Relaxed point defects in Ba2STe (R-3m)

Each is one defect in a periodic cell, named by the atoms that it adds and removes. Nearby atoms may have rearranged, and its site needn't be the most stable one. Unless it was free, the lattice is the bulk crystal's, which may come from another functional.

Ba in place of one S atom (Ba25S11Te12, charge +4), relaxed in r2SCAN:
48
Lattice="9.5045 0 0 4.7522 8.2311 0 0 0 23.4629" pbc="T T T"
Ba 7.19 0.534 0.024
S 7.213 3.641 0.056
Ba 9.622 5.487 1.75
Ba 4.764 5.252 1.913
Ba 2.678 1.422 2.05
Ba 7.265 2.365 2.915
Te 12.036 7.334 3.311
Te 7.182 6.708 3.8
Te 10.032 3.033 4.18
Te 4.531 3.001 4.332
Ba 0.145 0.047 6.133
Ba 4.777 0.014 6.167
Ba 7.241 4.266 6.383
Ba 11.96 4.277 6.582
S 7.201 1.374 7.691
S 2.448 1.391 7.845
S 4.893 5.633 7.909
S 9.54 5.634 7.933
Ba 9.546 2.744 9.69
Ba 4.852 2.751 9.68
Ba 7.202 6.94 9.737
Ba 11.962 6.955 9.701
Te 2.426 4.116 11.674
Te 7.18 4.114 11.738
Te 0.036 0.015 11.751
Te 4.825 0.019 11.751
Ba 2.403 1.327 13.765
Ba 7.167 1.332 13.785
Ba 4.771 5.468 13.764
Ba 9.549 5.464 13.776
S 9.539 2.65 15.604
S 4.756 2.655 15.569
S 7.17 6.792 15.633
S 11.914 6.829 15.65
Ba 2.407 4.008 17.13
Ba 7.109 3.963 17.091
Ba 9.522 8.196 17.222
Ba 4.791 8.146 17.259
Te 9.351 5.312 19.205
Te 4.874 5.269 19.4
Te 2.368 1.31 19.486
Te 7.265 1.047 19.908
Ba 11.752 6.175 21.059
Ba 7.213 6.686 21.317
Ba 9.617 2.883 21.418
Ba 4.66 2.631 21.527
S 9.15 8.068 23.32
S 2.448 4.082 23.421

Ba in place of one S atom (Ba25S11Te12, charge -2), relaxed in r2SCAN:
48
Lattice="9.5045 0 0 4.7522 8.2311 0 0 0 23.4629" pbc="T T T"
Ba 0.003 0.002 -0.002
S 2.38 4.117 -0.001
Ba 9.512 5.493 1.701
Ba 2.47 1.421 1.793
Ba 7.073 1.39 1.778
Ba 4.744 5.433 1.775
Te 4.761 2.749 3.905
Te 9.508 2.746 3.911
Te 7.132 6.859 3.914
Te 11.873 6.853 3.935
Ba 7.136 4.117 5.978
Ba 11.866 4.111 5.981
Ba 4.749 8.226 5.958
Ba 9.496 8.216 5.981
S 2.38 1.374 7.828
S 7.131 1.375 7.83
S 4.756 5.486 7.831
S 9.504 5.485 7.839
Ba 4.756 2.745 9.562
Ba 9.508 2.741 9.567
Ba 7.129 6.863 9.566
Ba 11.887 6.863 9.565
Te 0.002 0 11.73
Te 4.755 0.001 11.728
Te 2.378 4.117 11.729
Te 7.13 4.116 11.73
Ba 2.375 1.37 13.893
Ba 7.131 1.37 13.892
Ba 4.753 5.491 13.892
Ba 9.505 5.488 13.896
S 4.758 2.748 15.618
S 9.506 2.746 15.627
S 7.131 6.859 15.627
S 11.883 6.859 15.63
Ba 0.01 0.005 17.503
Ba 4.767 0.017 17.476
Ba 2.398 4.122 17.478
Ba 7.126 4.117 17.48
Te 2.392 1.38 19.523
Te 7.128 1.374 19.545
Te 4.756 5.486 19.548
Te 9.5 5.485 19.553
Ba 9.521 2.8 21.683
Ba 7.189 6.843 21.681
Ba 11.797 6.811 21.665
Ba 4.752 2.742 21.76
S 4.757 0.001 23.459
S 7.134 4.117 23.46

Ba in place of one S atom (Ba25S11Te12, charge +3, atomic moments summing to 0.2 μB), relaxed in r2SCAN:
48
Lattice="9.5045 0 0 4.7522 8.2311 0 0 0 23.4629" pbc="T T T"
Ba 7.367 0.574 0.038
S 7.233 3.701 0.033
Ba 9.648 5.498 1.739
Ba 4.754 5.4 1.818
Ba 2.606 1.362 1.917
Ba 7.218 2.383 2.867
Te 11.977 7.337 3.441
Te 7.2 6.695 3.819
Te 4.479 3.019 4.23
Te 9.993 2.985 4.156
Ba 0.13 0.043 6.102
Ba 4.767 0.041 6.112
Ba 7.222 4.244 6.334
Ba 11.949 4.3 6.493
S 7.193 1.368 7.714
S 2.436 1.413 7.835
S 4.884 5.617 7.902
S 9.528 5.63 7.907
Ba 4.843 2.745 9.663
Ba 9.549 2.744 9.671
Ba 7.2 6.94 9.713
Ba 11.956 6.941 9.688
Te 2.428 4.103 11.687
Te 7.18 4.11 11.731
Te 0.039 0.008 11.753
Te 4.821 0.006 11.753
Ba 2.409 1.316 13.799
Ba 7.166 1.327 13.809
Ba 9.548 5.449 13.805
Ba 4.78 5.454 13.798
S 9.54 2.637 15.606
S 4.761 2.654 15.586
S 7.176 6.772 15.634
S 11.917 6.815 15.643
Ba 7.125 3.94 17.177
Ba 2.394 4.003 17.192
Ba 4.8 8.125 17.299
Ba 9.531 8.173 17.272
Te 9.349 5.329 19.295
Te 4.848 5.263 19.396
Te 2.399 1.279 19.475
Te 7.243 1.11 19.817
Ba 11.769 6.256 21.121
Ba 9.654 2.813 21.449
Ba 4.679 2.621 21.545
Ba 7.114 6.7 21.458
S 9.29 8.05 23.298
S 2.452 4.067 23.416

Ba in place of one S atom (Ba25S11Te12, charge +1, atomic moments summing to 0.1 μB), relaxed in r2SCAN:
48
Lattice="9.5045 0 0 4.7522 8.2311 0 0 0 23.4629" pbc="T T T"
S 4.719 0.054 0.116
S 2.389 4.058 0.109
S 7.105 4.088 0.119
Ba 7.084 1.437 1.895
Ba 4.777 5.422 1.869
Ba 9.492 5.478 1.88
Ba 2.466 1.437 1.964
Te 11.892 6.864 3.924
Te 9.501 2.732 3.962
Te 4.765 2.753 3.991
Te 7.113 6.862 3.951
Ba 7.137 4.122 6.118
Ba 11.876 4.126 6.103
Ba 9.51 8.221 6.099
Ba 14.249 8.224 6.093
S 2.379 1.372 7.844
S 7.128 1.374 7.846
S 4.755 5.484 7.847
S 9.51 5.49 7.835
Ba 4.758 2.747 9.611
Ba 9.512 2.75 9.611
Ba 7.137 6.863 9.612
Ba 11.885 6.863 9.612
Te 7.135 4.118 11.744
Te 11.878 4.121 11.738
Te 4.754 8.23 11.727
Te 9.508 8.225 11.737
Ba 2.369 1.363 13.805
Ba 7.125 1.361 13.811
Ba 4.746 5.484 13.812
Ba 9.502 5.482 13.849
S 4.751 2.737 15.615
S 9.514 2.729 15.644
S 7.122 6.873 15.646
S 11.904 6.872 15.649
Ba 0.008 0.006 17.304
Ba 4.759 0.047 17.332
Ba 2.425 4.093 17.328
Ba 7.086 4.089 17.33
Te 9.513 5.485 19.227
Te 7.118 1.359 19.621
Te 4.742 5.483 19.597
Te 2.402 1.378 19.683
Ba 4.745 8.206 21.435
Ba 9.512 3.266 21.678
Ba 7.611 6.605 21.703
Ba 4.782 2.778 21.816
Ba 11.397 6.591 21.768

Ba in place of one S atom (Ba25S11Te12, charge -1, atomic moments summing to 1.1 μB), loosely relaxed in r2SCAN:
48
Lattice="9.5045 0 0 4.7522 8.2311 0 0 0 23.4629" pbc="T T T"
Ba 0.004 0.001 -0.001
S 4.756 0.001 -0.002
S 2.38 4.116 -0.001
S 7.132 4.117 -0.002
Ba 9.51 5.501 1.743
Ba 6.999 1.447 1.873
Ba 2.534 1.464 1.878
Ba 4.754 5.296 1.889
Te 9.507 2.758 3.933
Te 11.874 6.847 3.934
Te 7.13 6.856 3.919
Te 4.763 2.724 4.066
Ba 4.748 8.224 6.01
Ba 7.168 4.126 6.069
Ba 11.843 4.115 6.07
Ba 9.498 8.165 6.078
S 2.377 1.365 7.836
S 7.133 1.368 7.836
S 4.756 5.496 7.842
S 9.511 5.484 7.879
Ba 4.757 2.746 9.583
Ba 9.509 2.731 9.6
Ba 7.121 6.866 9.601
Ba 11.899 6.868 9.601
Te 0.003 0.001 11.73
Te 4.755 0.001 11.729
Te 2.378 4.116 11.73
Te 7.131 4.116 11.729
Ba 2.364 1.365 13.858
Ba 7.141 1.367 13.857
Ba 4.754 5.502 13.858
Ba 9.505 5.486 13.876
S 4.752 2.749 15.579
S 9.507 2.736 15.616
S 7.129 6.865 15.621
S 11.886 6.868 15.622
Ba 0.01 0.009 17.449
Ba 4.764 0.068 17.38
Ba 2.42 4.118 17.389
Ba 7.095 4.107 17.389
Te 9.5 5.511 19.392
Te 2.387 1.384 19.523
Te 7.13 1.377 19.539
Te 4.756 5.475 19.526
Ba 9.509 2.937 21.57
Ba 7.264 6.787 21.586
Ba 11.73 6.769 21.581
Ba 4.752 2.733 21.716

Ba in place of one S atom (Ba25S11Te12, charge -3, atomic moments summing to 0.4 μB), relaxed in r2SCAN:
48
Lattice="9.5045 0 0 4.7522 8.2311 0 0 0 23.4629" pbc="T T T"
Ba 0.004 0.001 -0.001
S 4.756 0.001 -0.002
S 2.38 4.117 -0.001
S 7.132 4.117 -0.002
Ba 9.514 5.493 1.727
Ba 7.015 1.426 1.834
Ba 2.526 1.456 1.841
Ba 4.743 5.365 1.834
Te 9.507 2.745 3.928
Te 7.131 6.859 3.929
Te 4.763 2.75 4.02
Te 11.863 6.849 3.961
Ba 7.16 4.131 6.042
Ba 14.25 8.225 5.995
Ba 11.842 4.119 6.053
Ba 9.492 8.194 6.055
S 2.371 1.368 7.851
S 7.137 1.37 7.854
S 4.757 5.494 7.855
S 9.503 5.485 7.888
Ba 4.758 2.747 9.574
Ba 9.509 2.738 9.591
Ba 7.126 6.866 9.591
Ba 11.894 6.867 9.588
Te 0.003 0 11.73
Te 4.754 0 11.73
Te 2.378 4.116 11.729
Te 7.13 4.116 11.73
Ba 2.368 1.366 13.871
Ba 7.137 1.366 13.868
Ba 4.752 5.495 13.868
Ba 9.505 5.486 13.884
S 4.759 2.747 15.571
S 9.505 2.739 15.603
S 7.126 6.863 15.603
S 11.891 6.865 15.607
Ba 4.771 0.038 17.403
Ba 2.42 4.115 17.404
Ba 7.102 4.103 17.417
Ba 0.013 0.008 17.463
Te 9.502 5.483 19.439
Te 2.401 1.387 19.496
Te 7.129 1.373 19.53
Te 4.753 5.487 19.531
Ba 9.521 2.867 21.625
Ba 7.248 6.808 21.624
Ba 11.738 6.777 21.619
Ba 4.749 2.74 21.733

Ba in place of one Te atom (Ba25S12Te11, charge +2, atomic moments summing to 0.5 μB), relaxed in r2SCAN:
48
Lattice="9.5045 0 0 4.7522 8.2311 0 0 0 23.4629" pbc="T T T"
S 7.115 4.103 0.016
S 11.86 4.097 0.024
S 9.48 8.217 0.023
S 14.248 8.221 0.008
Ba 2.337 1.346 1.748
Ba 7.116 1.354 1.735
Ba 4.734 5.479 1.735
Ba 9.477 5.47 1.76
Te 4.702 2.708 3.87
Te 9.476 2.706 3.942
Te 7.083 6.849 3.944
Te 11.854 6.839 3.889
Ba 7.018 4.044 5.857
Ba 11.869 4.097 5.927
Ba 9.494 8.214 5.927
Ba 14.165 8.173 6.002
S 9.616 5.541 7.671
S 7.05 1.326 7.845
S 4.674 5.441 7.842
S 2.125 1.225 8.129
Ba 9.252 3.043 9.264
Ba 7.269 6.487 9.252
Ba 4.729 2.73 9.571
Ba 11.837 6.828 9.599
Ba 1.289 0.729 11.134
Te 11.732 3.938 11.744
Te 7.064 4.085 11.715
Te 9.288 8.185 11.741
Ba 7.11 1.368 13.91
Ba 9.427 5.438 13.933
Ba 4.738 5.466 13.914
Ba 2.573 1.486 14.406
S 9.488 2.696 15.637
S 11.853 6.839 15.597
S 7.083 6.863 15.634
S 4.873 2.809 15.721
Ba 7.174 4.143 17.536
Ba 14.223 8.212 17.508
Ba 11.896 4.188 17.552
Ba 9.578 8.211 17.552
Te 2.373 1.367 19.524
Te 7.133 1.374 19.599
Te 4.757 5.482 19.595
Te 9.518 5.492 19.604
Ba 4.733 2.728 21.718
Ba 9.502 2.733 21.715
Ba 7.121 6.854 21.713
Ba 11.874 6.85 21.739

Ba in place of one Te atom (Ba25S12Te11, charge +4), relaxed in r2SCAN:
48
Lattice="9.5045 0 0 4.7522 8.2311 0 0 0 23.4629" pbc="T T T"
S 11.846 4.075 0.001
S 9.484 8.21 0.032
Ba 4.716 5.485 1.616
Ba 2.288 1.366 1.693
Ba 7.114 1.387 1.695
Ba 9.462 5.463 1.718
Te 4.61 2.786 3.753
Te 6.991 6.89 3.817
Te 11.859 6.884 3.803
Te 9.437 2.76 4.091
Ba 4.664 0.022 5.671
Ba 6.824 4.172 5.711
Ba 11.871 4.257 5.813
Ba 14.133 8.131 5.911
S 6.773 1.337 7.632
S 9.419 5.786 7.58
S 4.62 5.49 7.875
Ba 9.052 3.017 8.514
S 1.929 1.246 8.557
Ba 7.132 6.549 9.439
Ba 11.631 6.947 9.351
Ba 4.666 2.736 9.541
Te 7.516 3.541 11.539
Ba 1.114 1.793 11.56
Te 2.684 4.604 11.766
Te 4.255 0.037 11.874
Ba 9.551 5.363 13.971
Ba 6.969 1.186 14.068
Ba 4.932 5.278 14.205
Ba 2.746 1.212 14.74
S 9.551 2.448 15.285
S 11.968 6.701 15.608
S 7.24 6.644 15.763
S 5.01 2.717 15.881
Ba 2.469 4.129 17.643
Ba 4.753 8.116 17.581
Ba 7.272 4.047 17.682
Ba 9.688 8.084 17.711
Te 2.412 1.288 19.467
Te 7.201 1.292 19.644
Te 4.805 5.417 19.611
Te 9.589 5.406 19.664
Ba 4.748 2.679 21.732
Ba 9.539 2.682 21.732
Ba 7.15 6.829 21.732
Ba 11.898 6.814 21.783
S 7.135 4.084 23.447
S 14.246 8.222 23.446

Ba in place of one Te atom (Ba25S12Te11, charge -2, atomic moments summing to 0.7 μB), loosely relaxed in r2SCAN:
48
Lattice="9.5045 0 0 4.7522 8.2311 0 0 0 23.4629" pbc="T T T"
Ba 2.374 1.368 1.746
Ba 4.76 5.499 1.75
Ba 7.145 1.37 1.752
Ba 9.511 5.489 1.765
Te 4.752 2.74 3.82
Te 9.511 2.728 3.867
Te 7.118 6.868 3.866
Te 11.89 6.862 3.867
Ba 4.757 0.021 5.996
Ba 2.402 4.105 5.994
Ba 7.103 4.1 5.986
Ba 14.252 8.228 6.078
S 7.098 1.393 7.734
S 4.759 5.451 7.737
S 9.513 5.49 7.736
S 2.405 1.387 7.75
Ba 9.514 2.839 9.466
Ba 7.218 6.818 9.474
Ba 11.833 6.827 9.533
Ba 4.761 2.748 9.595
Ba 0.083 0.053 11.663
Te 2.355 4.079 11.709
Te 7.133 4.11 11.713
Te 9.481 8.23 11.709
Ba 9.492 5.475 13.825
Ba 2.451 1.406 13.941
Ba 7.056 1.366 13.916
Ba 4.715 5.423 13.906
S 4.758 2.742 15.681
S 9.496 2.772 15.682
S 7.155 6.826 15.683
S 11.838 6.828 15.694
Ba 4.754 8.223 17.344
Ba 7.151 4.124 17.431
Ba 11.856 4.116 17.433
Ba 9.498 8.202 17.433
Te 2.363 1.36 19.555
Te 7.137 1.361 19.556
Te 4.75 5.495 19.556
Te 9.503 5.481 19.601
Ba 4.744 2.733 21.66
Ba 9.499 2.728 21.68
Ba 7.117 6.853 21.679
Ba 11.879 6.851 21.679
S 2.378 4.111 23.444
S 7.127 4.109 23.442
S 4.751 8.226 23.44
S 9.506 8.228 23.444

Ba in place of one Te atom (Ba25S12Te11, charge -4), relaxed in r2SCAN:
48
Lattice="9.5045 0 0 4.7522 8.2311 0 0 0 23.4629" pbc="T T T"
S 2.377 4.112 0
S 9.506 8.227 0.001
Ba 2.374 1.366 1.758
Ba 7.146 1.373 1.752
Ba 4.765 5.498 1.755
Ba 9.507 5.489 1.78
Te 4.75 2.74 3.823
Te 9.509 2.726 3.875
Te 7.112 6.867 3.874
Te 11.904 6.872 3.871
Ba 4.751 0.021 5.998
Ba 2.398 4.101 5.997
Ba 7.102 4.101 5.999
Ba 4.756 8.228 6.125
S 2.436 1.408 7.72
S 7.082 1.401 7.728
S 4.756 5.434 7.736
S 9.519 5.493 7.696
Ba 9.498 2.854 9.443
Ba 7.224 6.8 9.445
Ba 11.791 6.81 9.481
Ba 4.759 2.742 9.637
Ba 0.046 0.019 11.708
Te 7.123 4.115 11.725
Te 11.871 4.102 11.728
Te 9.492 8.226 11.727
Ba 9.493 5.48 13.819
Ba 2.475 1.418 13.991
Ba 7.041 1.408 13.992
Ba 4.741 5.378 14.003
S 9.5 2.789 15.721
S 7.174 6.821 15.731
S 11.823 6.816 15.737
S 4.744 2.731 15.757
Ba 4.75 8.226 17.336
Ba 7.154 4.122 17.454
Ba 11.86 4.123 17.464
Ba 9.507 8.202 17.462
Te 2.356 1.354 19.585
Te 7.146 1.357 19.586
Te 4.75 5.496 19.587
Te 9.506 5.484 19.634
Ba 4.751 2.734 21.681
Ba 9.495 2.725 21.705
Ba 7.115 6.853 21.71
Ba 11.884 6.858 21.698
S 7.132 4.113 23.457
S 4.752 8.227 23.458

Ba in place of one Te atom (Ba25S12Te11, charge +3, atomic moments summing to 0.2 μB), relaxed in r2SCAN:
48
Lattice="9.5045 0 0 4.7522 8.2311 0 0 0 23.4629" pbc="T T T"
S 9.479 0.004 0.003
S 7.121 4.098 0.014
S 11.838 4.09 0.017
S 9.481 8.22 0.047
Ba 2.292 1.365 1.712
Ba 7.103 1.384 1.723
Ba 4.699 5.494 1.66
Ba 9.459 5.469 1.741
Te 4.619 2.768 3.801
Te 7.016 6.876 3.857
Te 11.82 6.884 3.854
Te 9.444 2.739 4.087
Ba 4.639 0.038 5.819
Ba 6.856 4.143 5.76
Ba 11.869 4.231 5.873
Ba 14.132 8.11 5.959
S 9.48 5.758 7.648
S 6.885 1.277 7.713
S 4.65 5.433 7.89
S 2.055 1.212 8.314
Ba 9.144 3.018 8.578
Ba 7.144 6.514 9.474
Ba 4.711 2.682 9.595
Ba 11.728 6.857 9.56
Ba 0.994 1.404 11.307
Te 7.541 3.576 11.537
Te 2.534 4.235 11.823
Te 9.114 8.206 11.828
Ba 7.06 1.222 14.044
Ba 4.91 5.447 14.013
Ba 9.531 5.383 13.965
Ba 2.669 1.393 14.518
S 9.507 2.588 15.532
S 11.953 6.731 15.614
S 7.216 6.788 15.715
S 4.963 2.781 15.768
Ba 2.446 4.141 17.587
Ba 7.241 4.095 17.594
Ba 9.63 8.146 17.622
Ba 4.773 8.163 17.554
Te 2.409 1.329 19.522
Te 7.172 1.334 19.615
Te 4.791 5.447 19.614
Te 9.561 5.451 19.631
Ba 4.745 2.702 21.726
Ba 9.516 2.71 21.714
Ba 7.14 6.842 21.726
Ba 11.882 6.835 21.752

Ba in place of one Te atom (Ba25S12Te11, charge +1, atomic moments summing to 0.9 μB), relaxed in r2SCAN:
48
Lattice="9.5045 0 0 4.7522 8.2311 0 0 0 23.4629" pbc="T T T"
S 7.112 4.101 0.013
S 11.853 4.098 0.018
S 9.479 8.209 0.016
S 14.238 8.215 0.002
Ba 2.336 1.345 1.762
Ba 7.114 1.351 1.76
Ba 4.729 5.478 1.76
Ba 9.478 5.47 1.792
Te 4.7 2.706 3.853
Te 9.475 2.692 3.926
Te 11.861 6.842 3.907
Te 7.069 6.853 3.927
Ba 7.023 4.049 5.894
Ba 2.358 4.076 5.963
Ba 9.469 8.22 5.961
Ba 14.181 8.182 6.078
S 9.566 5.513 7.659
S 7 1.36 7.768
S 4.681 5.38 7.77
S 2.234 1.284 8.046
Ba 9.27 2.973 9.286
Ba 7.218 6.536 9.279
Ba 4.725 2.727 9.563
Ba 11.9 6.871 9.588
Ba 1.298 0.742 11.189
Te 11.758 4.002 11.734
Te 7.074 4.087 11.718
Te 9.348 8.176 11.729
Ba 7.122 1.363 13.899
Ba 9.438 5.445 13.909
Ba 4.744 5.48 13.902
Ba 2.541 1.467 14.335
S 11.855 6.84 15.628
S 9.487 2.724 15.677
S 4.849 2.795 15.723
S 7.109 6.849 15.678
Ba 7.161 4.135 17.517
Ba 11.885 4.167 17.528
Ba 9.554 8.209 17.528
Ba 14.23 8.215 17.488
Te 2.369 1.364 19.546
Te 7.124 1.364 19.598
Te 4.746 5.48 19.596
Te 9.51 5.486 19.607
Ba 4.729 2.726 21.724
Ba 9.495 2.73 21.72
Ba 7.115 6.85 21.719
Ba 11.866 6.846 21.737

Ba in place of one Te atom (Ba25S12Te11, charge -1, atomic moments summing to 0.3 μB), loosely relaxed in r2SCAN:
48
Lattice="9.5045 0 0 4.7522 8.2311 0 0 0 23.4629" pbc="T T T"
Ba 2.379 1.375 1.756
Ba 7.14 1.379 1.756
Ba 4.763 5.495 1.753
Ba 9.512 5.491 1.772
Te 4.752 2.745 3.838
Te 9.508 2.732 3.884
Te 7.118 6.87 3.877
Te 11.894 6.867 3.875
Ba 4.756 0.027 5.996
Ba 2.408 4.114 5.992
Ba 7.095 4.11 5.991
Ba 14.248 8.226 6.101
S 7.077 1.409 7.718
S 4.758 5.436 7.737
S 9.521 5.512 7.689
S 2.413 1.398 7.757
Ba 9.509 2.883 9.379
Ba 7.234 6.818 9.436
Ba 11.854 6.848 9.547
Ba 4.764 2.749 9.585
Ba 0.186 0.111 11.697
Te 11.826 4.024 11.706
Te 7.141 4.087 11.708
Te 9.467 8.224 11.716
Ba 9.487 5.468 13.836
Ba 4.687 5.396 13.925
Ba 7.027 1.349 13.962
Ba 2.481 1.407 13.994
S 4.761 2.742 15.728
S 9.496 2.779 15.681
S 7.157 6.82 15.678
S 11.812 6.81 15.694
Ba 4.745 8.216 17.325
Ba 7.153 4.124 17.414
Ba 11.856 4.112 17.433
Ba 9.494 8.197 17.44
Te 2.356 1.352 19.544
Te 7.135 1.358 19.542
Te 4.75 5.491 19.544
Te 9.498 5.475 19.582
Ba 4.744 2.729 21.651
Ba 9.493 2.724 21.668
Ba 7.114 6.844 21.668
Ba 11.875 6.847 21.665
S 2.376 4.11 23.442
S 7.129 4.11 23.442
S 4.751 8.226 23.443
S 9.504 8.225 23.443

Ba in place of one Te atom (Ba25S12Te11, charge -3, atomic moments summing to 0.3 μB), relaxed in r2SCAN:
48
Lattice="9.5045 0 0 4.7522 8.2311 0 0 0 23.4629" pbc="T T T"
S 2.377 4.113 -0.002
S 9.506 8.227 -0.001
Ba 2.377 1.369 1.756
Ba 7.144 1.371 1.756
Ba 4.761 5.497 1.756
Ba 9.512 5.49 1.779
Te 4.755 2.741 3.819
Te 9.509 2.726 3.87
Te 7.115 6.867 3.871
Te 11.902 6.868 3.868
Ba 4.759 0.023 5.987
Ba 2.403 4.105 5.987
Ba 7.101 4.097 5.993
Ba 4.753 8.23 6.111
S 2.432 1.403 7.707
S 7.086 1.398 7.732
S 4.757 5.437 7.731
S 9.517 5.49 7.714
Ba 9.509 2.838 9.448
Ba 7.217 6.813 9.445
Ba 11.808 6.816 9.481
Ba 4.747 2.74 9.621
Ba 0.037 0.01 11.71
Te 2.369 4.103 11.73
Te 7.126 4.118 11.729
Te 9.492 8.227 11.729
Ba 9.507 5.483 13.837
Ba 2.456 1.412 13.993
Ba 7.051 1.398 13.991
Ba 4.736 5.395 13.997
S 4.746 2.735 15.738
S 9.5 2.787 15.727
S 7.17 6.825 15.727
S 11.827 6.822 15.75
Ba 4.753 8.225 17.348
Ba 7.154 4.125 17.461
Ba 11.856 4.12 17.472
Ba 9.5 8.2 17.47
Te 2.359 1.356 19.588
Te 7.141 1.357 19.587
Te 4.751 5.497 19.589
Te 9.501 5.482 19.637
Ba 4.746 2.734 21.681
Ba 9.497 2.725 21.703
Ba 7.115 6.854 21.705
Ba 11.881 6.855 21.7
S 7.13 4.112 23.459
S 4.752 8.227 23.459
